Computed properties of Rb2SeI4 (I4/mmm)

This crystal was modelled from K2SeI4 (I4/mmm; itself a constructed crystal) by replacing K by Rb.

Our DFT code relaxed the cell in r2SCAN, with our DFT code's soft PAW datasets, plane waves to 500 eV, Gaussian smearing of 0.02 eV. A copy was also relaxed with the hybrid HSE06 (VASP) and PBEsol (VASP).

Computing times, on virtual CPUs of a shared AMD EPYC server
Method | k-points | One run
r2SCAN (our DFT code) | 4×4×4 | 38 s on 1 CPU
PBEsol (VASP) | 4×4×4 | not given
LAK (VASP) | 4×4×4 | not given
DSH (VASP) | 2×2×2 | not given
HSE06 (VASP) | 2×2×2 | not given
RPA@r2SCAN (VASP) | n/a | not given
One run is the wall time to compute the 7-atom cell from scratch, at fixed geometry with those k-points, plus any analysis of its bands, orbitals and charges, which differs between methods. One run of DSH (VASP) leaves out the run for its permittivity. Semilocal runs correct the energies, forces and stresses of HSE06 (VASP) for a coarse k-mesh, and a single run's time leaves them out. The RPA's time for a cell covers about twenty starts of its program, on the primitive cell and several k-meshes, which count as one run.

Spin-orbit coupling is left out of the properties listed below, though the crystal holds I. The formation energy's elemental references include the I2 molecule. The HSE06 k-mesh is coarse, which can put its gap about 0.05 eV off.

The crystal is tetragonal, I4/mmm (No. 139), with a = 8.292 Å, c = 9.651 Å. Its sites are Rb 4d (0, 1/2, 1/4); Se 2a (0, 0, 0); I 8h (0.241, 0.241, 0). Rb has 8 I at 3.80 Å; Se has 4 I at 2.83 Å.

At 0 K, r2SCAN finds no imaginary vibration at the zone centre. The RPA's numerical error is about 5 meV per atom in a crystal with a clear gap and 15 in one without, or at times three times that, so it doesn't resolve smaller differences. In RPA@r2SCAN (VASP), at the r2SCAN geometry, this crystal's formation energy from the elements is −1.115 eV/atom.

Band gap (eV): r2SCAN gives 1.71, HSE06 gives 2.53, PBEsol gives 1.44
Formation energy (eV/atom): r2SCAN gives −1.119, HSE06 gives −1.000, PBEsol gives −1.033
Volume per atom (Å³): r2SCAN gives 47.39, HSE06 gives 48.71, PBEsol gives 45.06
Mean static permittivity: r2SCAN gives 7.3, PBEsol gives 7.8
Bulk modulus (GPa): HSE06 gives 7, PBEsol gives 9
Harmonic-mean electron mass (m_e): r2SCAN gives 0.540, HSE06 gives 0.540, PBEsol gives 0.462

In r2SCAN the gap is indirect; the valence edge is mainly Se p and I p; the conduction edge is mainly Se p and I p. AK13 in the program VASP disagrees on the harmonic-mean electron mass, giving 1.039 m_e. The hybrid DSH in the program VASP disagrees on the band gap, giving 3.47 eV. r2SCAN+D4 in our DFT code has no result, as its dispersion term jumps near this geometry.